Relaxed surfaces of YLuO2 (R-3m)

Miller indices refer to the conventional cell with roughly a = 3.6 Å, c = 18.9 Å. A slab's termination, or an adsorbate's site, needn't be the most stable one. Unless it was free, the lattice is the bulk crystal's, which may come from another functional.

A (01-12) slab (5 Lu, 10 O and 5 Y atoms), relaxed in r2SCAN:
20
Lattice="3.5691 0 0 0 6.6794 0 0 0 28.3791" pbc="T T F"
O 0 0.348 7.781
Lu 0 2.375 8.336
Y 1.785 5.85 8.395
O 0 4.424 8.922
O 1.785 6.065 10.589
Lu 1.785 1.438 11.249
Y 0 4.721 11.236
O 1.785 3.462 11.916
O 0 5.125 13.517
Lu 0 0.479 14.19
Y 1.785 3.819 14.19
O 0 2.512 14.863
O 1.785 4.175 16.463
Y 0 2.916 17.143
Lu 1.785 6.2 17.13
O 1.785 1.572 17.79
O 0 3.214 19.457
Y 1.785 1.787 19.985
Lu 0 5.262 20.044
O 0 0.61 20.598

A (20-25) slab (8 Lu, 16 O and 8 Y atoms), relaxed in r2SCAN with the first 11 atoms held:
32
Lattice="3.5691 0 0 -1.7845 13.7116 0 0 0 26.9314" pbc="T T F"
O 0 5.699 11.947
Y 0 0 12.033
O 1.785 8.013 12.12
Lu 0 3.718 12.75
O 0 13.135 13.379
Y 0 7.436 13.466
O 0 1.738 13.552
Lu 0 11.155 14.182
O 1.785 6.86 14.811
Y 1.785 1.161 14.898
O 0 9.174 14.985
Y 0 5.046 7.847
Lu 0 8.584 8.316
O 1.785 4.51 8.961
O 0 6.735 9.272
Y 0 12.337 9.331
Lu 1.785 2.483 9.838
O 0 10.007 9.856
O 1.785 12.068 10.453
O 1.785 0.499 10.601
Y 1.785 6.159 10.677
Lu 1.785 9.918 11.165
O 1.785 11.242 15.601
Lu 1.785 4.964 15.741
Y 1.785 8.742 16.231
O 0 0.668 16.303
O 1.785 2.817 16.451
O 0 4.859 17.092
Lu 1.785 12.535 17.196
O 0 8.041 17.505
Y 0 2.592 17.606
Lu 0 6.343 18.567

A (0001) slab (4 Lu, 8 O and 4 Y atoms), relaxed in r2SCAN with the first 8 atoms held:
16
Lattice="3.5691 0 0 0 6.1818 0 0 0 28.0071" pbc="T T F"
Lu 0 2.061 11.867
Lu 1.785 5.152 11.867
O 0 2.061 14.004
O 1.785 5.152 14.004
Y 0 0 15.043
Y 1.785 3.091 15.043
O 1.785 1.03 16.083
O 0 4.121 16.083
O 0 6.138 7.837
Y 1.785 0.934 8.615
Y 0 4.202 8.765
O 0 2.128 9.707
O 1.785 5.07 9.737
Lu 1.785 1.007 18.146
Lu 0 4.06 18.192
O 1.785 3.034 18.623

A (10-11) slab (5 Lu, 10 O and 5 Y atoms), relaxed in r2SCAN with the first 8 atoms held:
20
Lattice="3.5691 0 0 -1.7845 6.4366 0 0 0 29.3718" pbc="T T F"
O 1.785 6.07 11.885
Lu 1.785 3.96 12.227
O 1.785 1.851 12.569
Y 0 0.99 13.752
O 1.785 0.128 14.936
Lu 0 4.455 15.278
O 0 2.346 15.62
Y 1.785 1.484 16.803
Y 0 0.084 7.774
O 0 5.602 8.658
Lu 0 3.447 9.14
O 0 1.315 9.519
Y 1.785 0.459 10.775
O 0 0.746 18.149
O 1.785 2.938 18.525
Lu 1.785 5.075 18.534
Y 0 2.294 19.767
O 0 4.753 19.897
O 1.785 1.409 20.897
Lu 0 5.972 21.588

A (21-34) slab (9 Lu, 18 O and 9 Y atoms), relaxed in r2SCAN:
36
Lattice="6.6794 0 0 1.9071 9.2483 0 0 0 25.3949" pbc="T T F"
Lu 3.988 7.332 8.08
Y 6.573 2.694 8.323
O 5.33 1.121 8.837
O 2.166 7.62 8.816
Lu 3.299 1.348 9.287
Y 7.402 6.103 9.484
O 1.251 1.8 9.724
O 5.088 6.583 9.653
O 6.34 4.111 9.876
Y 6.578 0.005 10.393
Lu 4.251 4.665 10.378
O 2.197 5.115 10.858
O 7.27 7.488 11.142
Lu 5.184 7.887 11.518
Y 1.004 3.232 11.593
O 3.163 8.305 12.046
O 6.337 1.477 12.155
Lu 4.293 1.869 12.697
Y 1.907 6.494 12.697
O 2.249 2.262 13.24
O 7.331 4.682 13.349
Y 0.903 0.507 13.802
Lu 5.309 5.1 13.877
O 3.223 5.499 14.252
O 8.297 7.872 14.537
Y 2.008 3.734 15.002
Lu 6.242 8.322 15.017
O 4.154 8.876 15.519
O 0.656 1.939 15.671
O 5.406 6.404 15.742
Y 3.092 6.884 15.911
Lu 5.287 2.391 16.108
O 3.256 2.617 16.558
O 1.648 5.367 16.579
Y 2.013 1.045 17.071
Lu 6.505 5.655 17.315

A (1 0 -1 10) slab (7 Lu, 14 O and 7 Y atoms), relaxed in r2SCAN:
28
Lattice="3.5691 0 0 0 12.1045 0 0 0 25.4275" pbc="T T F"
Lu 1.785 2.427 7.914
Y 0 8.43 8.145
O 0 10.553 8.139
O 1.785 8.794 9.231
Y 1.785 11.04 9.4
Lu 0 4.855 9.473
O 1.785 1.268 9.577
O 0 6.908 9.991
O 0 11.433 10.902
Lu 1.785 7.54 11.041
Y 0 1.543 11.094
O 0 3.903 11.296
O 1.785 1.944 12.518
Y 1.785 4.212 12.714
Lu 0 10.264 12.714
O 1.785 6.48 12.91
O 0 4.521 14.131
Y 0 6.881 14.333
Lu 1.785 0.884 14.387
O 0 9.096 14.525
O 0 1.516 15.437
O 1.785 7.156 15.85
Lu 0 3.568 15.955
Y 1.785 9.489 16.027
O 1.785 11.734 16.196
O 0 9.976 17.288
Y 0 12.099 17.283
Lu 1.785 5.997 17.513

A (11-23) slab (14 Lu, 28 O and 14 Y atoms), relaxed in r2SCAN:
56
Lattice="6.6794 0 0 1.9071 12.2157 0 0 0 27.3264" pbc="T T F"
Y 0.141 0.204 7.795
O 1.352 1.903 7.981
Lu 4.575 7.654 8.437
Lu 3.367 1.635 8.535
O 5.432 1.342 8.975
O 6.418 7.586 9.163
Y 6.861 3.159 9.499
O 2.224 11.247 9.542
Y 7.841 9.186 9.571
O 1.35 4.935 9.836
O 3.46 8.768 9.78
Lu 4.331 10.785 10.13
Lu 3.379 4.715 10.252
O 6.37 10.415 10.714
O 5.416 4.329 10.82
Y 6.71 6.237 11.035
Y 5.653 0.17 11.08
O 0.356 1.992 11.362
O 1.289 8.13 11.464
Lu 3.394 7.834 11.848
Lu 2.404 1.673 11.943
O 4.433 1.4 12.547
O 5.374 7.508 12.491
Y 5.733 3.285 12.838
Y 6.64 9.385 12.818
O 7.974 11.263 13.025
O 7.034 5.168 13.086
Lu 2.386 4.841 13.663
Lu 3.34 10.949 13.663
O 4.418 4.514 14.241
O 5.384 10.635 14.301
Y 4.812 0.298 14.508
Y 5.718 6.398 14.488
O 6.077 2.175 14.835
O 7.019 8.283 14.78
Lu 2.369 8.01 15.384
Lu 1.378 1.849 15.479
O 3.483 1.553 15.862
O 4.417 7.691 15.964
Y 5.799 9.513 16.246
Y 4.742 3.446 16.292
O 6.035 5.354 16.507
O 6.988 11.483 16.613
Lu 1.393 4.967 17.074
Lu 2.348 11.113 17.196
O 1.312 0.915 17.546
O 3.423 4.748 17.49
Y 3.61 0.497 17.755
Y 4.591 6.523 17.827
O 4.456 10.651 17.785
O 5.034 2.096 18.164
O 6.019 8.34 18.352
Lu 1.405 8.048 18.791
Lu 6.877 2.028 18.889
O 3.42 7.78 19.345
Y 4.631 9.479 19.531

A (31-45) slab (26 Lu, 52 O and 26 Y atoms), relaxed in r2SCAN:
104
Lattice="12.8685 0 0 -2.9696 13.0245 0 0 0 26.2742" pbc="T T F"
Y 2.372 0.801 7.808
Lu 8.349 10.55 8.013
Lu 9.781 4.119 8.057
O 0.604 1.591 8.507
Y 5.903 0.364 8.672
O 9.843 5.999 8.742
Y 4.344 6.9 8.68
Lu -0.925 10.348 8.81
O 8.253 12.389 8.756
Lu 0.441 3.685 8.914
O 3.992 1.289 9.172
O 2.656 7.85 9.39
O -0.995 12.3 9.405
Y 9.47 0.435 9.546
O 9.428 2.833 9.628
O 0.345 5.653 9.581
Y 7.986 6.909 9.563
O 7.973 9.32 9.628
Lu 3.944 3.38 9.797
Lu 2.484 9.902 9.783
O 7.343 1.028 10.092
O 5.838 7.542 10.055
Y -0.04 0.204 10.175
O 3.948 5.447 10.218
O 2.443 12.023 10.23
Y -1.473 6.668 10.299
O -1.44 9.15 10.421
Lu 5.965 9.717 10.516
Lu 7.443 3.213 10.561
O 7.443 5.309 11.047
Y 1.905 6.364 10.998
O 6.002 11.819 10.996
O 10.899 0.94 11.094
O 9.36 7.369 11.122
Y 0.491 12.964 11.108
Lu 9.455 9.515 11.339
Lu 10.852 3.07 11.397
O 1.471 0.745 11.819
O 9.429 11.613 11.793
O 10.888 5.146 11.904
Y 5.435 6.166 11.911
O 0.031 7.225 11.907
Y 3.981 12.593 11.918
Lu -0.017 9.332 12.206
Lu 1.491 2.828 12.304
O 3.465 7.026 12.639
O 4.986 0.498 12.691
O -0.001 11.443 12.693
Y 7.438 12.422 12.718
O 1.472 4.914 12.795
Y 8.923 5.967 12.801
Lu 4.949 2.598 13.137
Lu 3.465 9.11 13.137
O 8.427 0.281 13.48
Y -1.994 12.253 13.473
O 4.913 4.698 13.584
Y -0.509 5.798 13.557
O 6.931 6.777 13.582
O 3.465 11.194 13.635
Lu 8.408 2.368 13.971
Lu 6.946 8.889 14.068
O 11.879 0.049 14.37
Y 2.948 5.627 14.356
O 6.898 10.995 14.367
Y 1.494 12.054 14.364
O 8.428 4.45 14.455
O 10.368 6.607 14.481
Lu 11.916 2.126 14.877
Lu 10.342 8.706 14.935
O 11.869 4.256 15.18
Y 6.438 5.256 15.166
O -2.431 10.851 15.153
O -0.513 12.911 15.227
O 0.927 6.401 15.278
Y 5.024 11.856 15.277
Lu 2.456 1.982 15.713
Lu 0.964 8.503 15.758
O 8.369 9.07 15.853
O 4.487 6.198 16.045
Y 8.402 11.552 15.975
Y 9.938 4.991 16.1
O 2.981 12.773 16.056
O 2.555 4.167 16.183
O 1.091 10.679 16.219
Lu 5.955 1.816 16.477
Lu 4.445 8.318 16.491
O 0.471 2.362 16.646
O -1.043 8.9 16.646
Y 0.428 4.76 16.729
Y -1.057 11.312 16.711
O 6.584 12.567 16.693
O 7.924 5.92 16.869
O 4.273 10.37 16.884
O 5.907 3.907 17.102
Lu 9.458 1.511 17.361
O -1.324 5.831 17.519
Lu 7.854 7.872 17.464
O 9.955 12.221 17.532
Y 3.996 4.832 17.602
Y 2.586 11.32 17.594
O 9.295 3.605 17.767
Lu 0.118 1.077 18.217
Lu -1.42 7.67 18.261
Y 7.527 4.394 18.466

A (10-10) slab (10 Lu, 20 O and 10 Y atoms), relaxed in r2SCAN:
40
Lattice="3.5691 0 0 0 19.0607 0 0 0 24.5727" pbc="T T F"
Lu 0 9.342 7.426
O 0 7.349 7.695
Y 0 19.057 7.775
O 1.785 18.036 8.512
Y 1.785 6.298 8.6
Lu 1.785 15.806 8.753
O 1.785 13.75 8.943
O 0 10.15 9.335
Lu 0 3.078 9.644
O 0 5.2 9.553
O 0 0.902 9.707
Y 0 12.707 9.865
O 1.785 7.412 10.466
Lu 1.785 9.645 10.586
Y 1.785 18.936 10.787
O 1.785 11.747 10.916
Y 0 6.4 11.642
O 0 18.025 11.848
O 0 13.712 11.916
Lu 0 15.869 11.856
O 1.785 1.036 12.725
Lu 1.785 3.191 12.717
O 1.785 5.349 12.657
Y 1.785 12.661 12.931
O 0 7.314 13.656
Y 0 0.124 13.786
Lu 0 9.416 13.987
O 0 11.649 14.107
Y 1.785 6.354 14.708
Lu 1.785 15.982 14.929
O 1.785 18.159 14.866
O 1.785 13.86 15.019
O 1.785 8.911 15.238
O 0 5.31 15.63
Lu 0 3.255 15.82
Y 0 12.762 15.973
O 0 1.025 16.06
Y 1.785 0.004 16.798
O 1.785 11.712 16.878
Lu 1.785 9.719 17.147

A (10-11) slab (10 Lu, 20 O and 10 Y atoms), relaxed in r2SCAN:
40
Lattice="3.5691 0 0 0 12.8731 0 0 0 30.5553" pbc="T T F"
Y 0 12.668 7.746
O 1.785 11.913 8.695
Lu 0 3.096 8.923
Lu 1.785 9.73 9.175
O 0 1.124 9.527
O 1.785 7.725 9.659
O 0 4.254 10.652
Y 1.785 0.254 10.774
Y 0 6.865 10.753
Lu 1.785 3.977 11.965
O 1.785 6.108 11.962
O 0 12.45 11.964
Lu 0 10.327 12.221
O 1.785 1.835 12.358
O 0 8.239 12.551
Y 0 1.093 13.711
Y 1.785 7.407 13.77
O 1.785 0.137 14.842
O 0 6.568 14.941
Lu 0 4.455 15.278
Lu 1.785 10.892 15.278
O 0 2.342 15.615
O 1.785 8.773 15.714
Y 1.785 1.504 16.785
Y 0 7.818 16.844
O 0 0.672 18.005
O 1.785 7.075 18.197
Lu 0 11.457 18.334
O 1.785 2.803 18.593
Lu 1.785 4.933 18.59
O 0 9.334 18.591
Y 0 2.046 19.802
Y 1.785 8.657 19.782
O 0 4.656 19.903
O 1.785 1.185 20.896
O 0 7.786 21.028
Lu 1.785 12.053 21.38
Lu 0 5.814 21.632
O 1.785 9.87 21.86
Y 0 9.115 22.809

A (02-21) slab (14 Lu, 28 O and 14 Y atoms), relaxed in r2SCAN:
56
Lattice="3.5691 0 0 0 25.4977 0 0 0 26.0828" pbc="T T F"
Y 0 0.066 7.87
Lu 0 9.26 8.038
O 0 7.258 8.223
O 1.785 20.21 8.43
Lu 1.785 22.287 8.532
O 1.785 24.497 8.5
Y 1.785 6.153 9.066
Y 0 19.142 9.25
O 0 0.761 9.884
Lu 0 2.909 9.975
O 0 5.031 9.987
O 0 9.981 9.986
O 1.785 13.583 9.984
Lu 1.785 15.686 9.985
O 1.785 17.843 10.038
Y 0 12.462 10.774
Y 1.785 25.185 10.911
O 1.785 7.15 10.994
Lu 1.785 9.353 11.197
O 0 19.872 11.312
Lu 0 22.038 11.552
O 1.785 11.39 11.795
O 0 24.153 11.835
Y 0 6.054 12.115
Y 1.785 18.685 12.256
O 0 13.364 12.854
O 1.785 0.564 13.035
Lu 1.785 2.75 13.041
O 1.785 4.937 13.048
Lu 0 15.499 13.041
O 0 17.634 13.229
Y 1.785 12.313 13.827
Y 0 24.944 13.968
O 0 6.845 14.248
O 1.785 19.608 14.288
Lu 0 8.96 14.531
O 0 11.126 14.771
Lu 1.785 21.645 14.886
O 1.785 23.848 15.089
Y 1.785 5.813 15.172
Y 0 18.536 15.308
O 1.785 13.155 16.045
O 0 0.469 16.095
Lu 0 2.591 16.107
Lu 1.785 15.311 16.097
O 1.785 17.415 16.098
O 0 21.017 16.097
O 0 4.739 16.199
Y 0 11.855 16.832
Y 1.785 24.845 17.016
O 1.785 6.501 17.583
Lu 1.785 8.711 17.551
O 1.785 10.788 17.653
O 0 23.74 17.86
Lu 0 21.738 18.045
Y 0 5.434 18.213

A (31-42) slab (12 Lu, 24 O and 12 Y atoms), relaxed in r2SCAN:
48
Lattice="6.6794 0 0 2.8651 12.2902 0 0 0 25.0749" pbc="T T F"
Lu 2.066 2.637 7.714
Y 3.781 8.835 8
O 6.857 2.133 8.138
O 3.319 6.923 8.583
Lu 8.035 6.081 8.692
Y 6.598 0.054 8.839
O 6.108 5.367 9.063
O 2.534 10.111 9.223
O 3.205 2.592 9.42
Y 5.546 3.303 9.598
Lu 7.155 9.474 9.561
O 5.111 8.861 9.685
O 5.363 1.048 10.262
Y 4.759 6.592 10.344
Lu 3.286 0.567 10.372
O 4.109 12.198 10.553
O 4.396 4.505 11.145
Lu 2.371 3.808 11.168
O 6.979 3.158 11.349
Y 3.834 9.997 11.317
O 3.48 7.826 11.904
Lu 8.109 7.195 12.089
Y 6.615 1.015 12.168
O 6.067 6.573 12.293
O 9.204 11.122 12.782
Y 5.79 4.39 12.907
Lu 7.162 10.5 12.985
O 5.111 9.869 13.171
O 5.427 2.247 13.726
Y 4.757 7.698 13.758
O 1.33 0.899 13.929
Lu 3.355 1.597 13.906
O 4.482 5.497 14.522
Lu 2.439 4.838 14.703
Y 3.832 11.103 14.731
O 7.042 4.356 14.813
O 3.48 8.834 15.39
Y 6.859 2.101 15.477
Lu 8.116 8.221 15.514
O 2.521 2.813 15.655
O 6.057 7.583 15.852
O 6.297 0.037 16.012
Y 5.808 5.351 16.235
Lu 7.236 11.614 16.383
O 5.272 10.772 16.492
O 5.548 3.271 16.937
Y 4.81 8.86 17.075
Lu 3.66 2.768 17.361

A (10-14) slab (12 Lu, 24 O and 12 Y atoms), relaxed in r2SCAN with the first 16 atoms held:
48
Lattice="7.1381 0 0 3.5691 7.5731 0 0 0 29.696" pbc="T T F"
Lu 3.569 0.422 12.836
Lu 7.138 0.422 12.836
Y 3.569 4.209 12.836
Y 7.138 4.209 12.836
O 3.569 2.215 13.999
O 7.138 2.215 13.999
O 5.354 4.521 14.267
O 8.923 4.521 14.267
Y 1.785 2.527 15.429
Y 5.354 2.527 15.429
Lu 5.354 6.314 15.429
Lu 8.923 6.314 15.429
O 1.785 0.533 16.592
O 5.354 0.533 16.592
O 3.569 2.839 16.86
O 7.138 2.839 16.86
Lu 3.57 4.015 7.614
Lu 7.137 4.015 7.614
Y 3.57 0.177 7.83
Y 7.137 0.177 7.83
O 3.57 5.651 8.821
O 7.137 5.651 8.821
O 1.785 0.268 9.053
O 5.354 0.267 9.057
Lu 1.785 2.203 10.124
Lu 5.354 2.207 10.121
Y 5.354 5.907 10.291
Y 8.923 5.9 10.288
O 5.354 3.906 11.388
O 8.923 3.902 11.389
O 3.566 6.198 11.674
O 7.141 6.198 11.674
Y 3.557 0.708 17.944
Y 7.15 0.708 17.944
Lu 3.675 4.491 18.244
Lu 7.032 4.491 18.244
O 1.785 1.351 19.256
O 5.354 0.838 19.385
O 5.354 3.762 19.388
O 8.923 4.367 19.39
O 3.784 6.444 19.46
O 6.923 6.444 19.46
Y 8.923 6.391 20.321
Y 5.354 7.301 20.728
Lu 5.354 2.264 20.903
Lu 1.785 2.765 20.941
O 3.397 1.544 21.446
O 7.31 1.544 21.446

A (21-31) slab (18 Lu, 36 O and 18 Y atoms), relaxed in r2SCAN:
72
Lattice="9.4429 0 0 4.0469 12.731 0 0 0 25.7946" pbc="T T F"
Y 9.342 0.127 7.796
O 7.574 1.154 8.131
Lu 9.417 9.748 8.074
Lu 7.354 3.261 8.257
O 7.367 5.34 8.491
O 9.327 11.69 8.477
Y 3.443 0.028 8.932
Y 5.407 6.236 9.035
O 1.366 0.957 9.113
Lu 1.365 3.162 9.409
O 3.578 7.369 9.353
Lu 3.39 9.428 9.382
O 12.832 11.63 9.434
O 10.636 5.188 9.702
O 8.811 8.755 9.76
Y 10.788 12.693 9.912
Y 8.735 6.301 10.025
O 4.711 0.919 10.448
O 6.623 7.226 10.5
Lu 6.813 9.369 10.517
O 6.804 11.544 10.606
Lu 4.747 3.033 10.657
O 4.718 5.144 10.775
Y 2.647 6.205 11.077
Y 4.74 12.508 11.182
O 8.121 0.807 11.554
Lu 10.09 9.29 11.606
Lu 8.094 2.958 11.689
O 10.12 7.153 11.667
O 10.1 11.445 11.742
O 8.069 5.116 11.848
Y 8.097 12.434 12.343
Y 6.059 6.145 12.419
O 2.028 0.721 12.741
O 4.02 7.088 12.805
Lu 2.023 2.861 12.897
Lu 4.047 9.227 12.897
O 4.074 11.365 12.99
O 2.019 5.001 13.053
Y 11.478 12.308 13.375
Y 9.439 6.02 13.452
O 5.421 0.607 13.946
Lu 5.396 2.765 14.105
O 7.437 7.009 14.052
O 7.417 11.3 14.128
O 5.369 4.915 14.241
Lu 7.447 9.163 14.188
Y 3.354 5.945 14.613
Y 5.447 12.248 14.717
O 8.771 0.578 15.019
Lu 8.743 2.689 15.137
O 10.733 6.909 15.188
O 8.779 4.804 15.347
Lu 10.724 9.084 15.278
O 10.914 11.227 15.294
Y 8.802 12.152 15.769
Y 6.748 5.76 15.883
O 8.726 9.699 16.035
O 2.854 0.534 16.093
Lu 2.682 2.56 16.386
O 4.705 6.824 16.361
Lu 4.704 9.026 16.413
O 4.516 11.084 16.442
O 2.681 4.765 16.681
Y 12.13 12.218 16.76
Y 10.047 5.694 16.862
O 6.123 0.382 17.304
O 8.209 6.764 17.317
Lu 6.135 2.461 17.538
O 5.916 4.568 17.664
Lu 8.119 8.706 17.721
Y 4.148 5.596 17.999

A (02-21) slab (7 Lu, 14 O and 7 Y atoms), relaxed in r2SCAN with the first 12 atoms held:
28
Lattice="3.5691 0 0 -1.7845 12.7488 0 0 0 25.4853" pbc="T T F"
O 1.785 7.119 10.731
Lu 1.785 9.249 10.903
O 1.785 11.379 11.076
Y 0 6 11.674
O 1.785 0.62 12.271
Lu 1.785 2.75 12.444
O 1.785 4.88 12.617
Y 1.785 12.249 13.214
O 0 6.87 13.812
Lu 0 9 13.984
O 0 11.13 14.157
Y 1.785 5.75 14.754
Lu 0 9.197 7.644
O 0 7.188 7.784
Y 1.785 6.158 8.693
O 0 0.803 9.334
Lu 0 2.882 9.385
O 0 5.037 9.578
O 0 9.754 9.608
Y 0 12.435 10.162
O 0 0.364 15.429
Lu 0 2.476 15.564
O 0 4.652 15.722
Y 0 11.843 16.253
O 1.785 6.463 17.058
Lu 1.785 8.701 17.054
O 1.785 10.776 17.071
Y 0 5.395 17.732
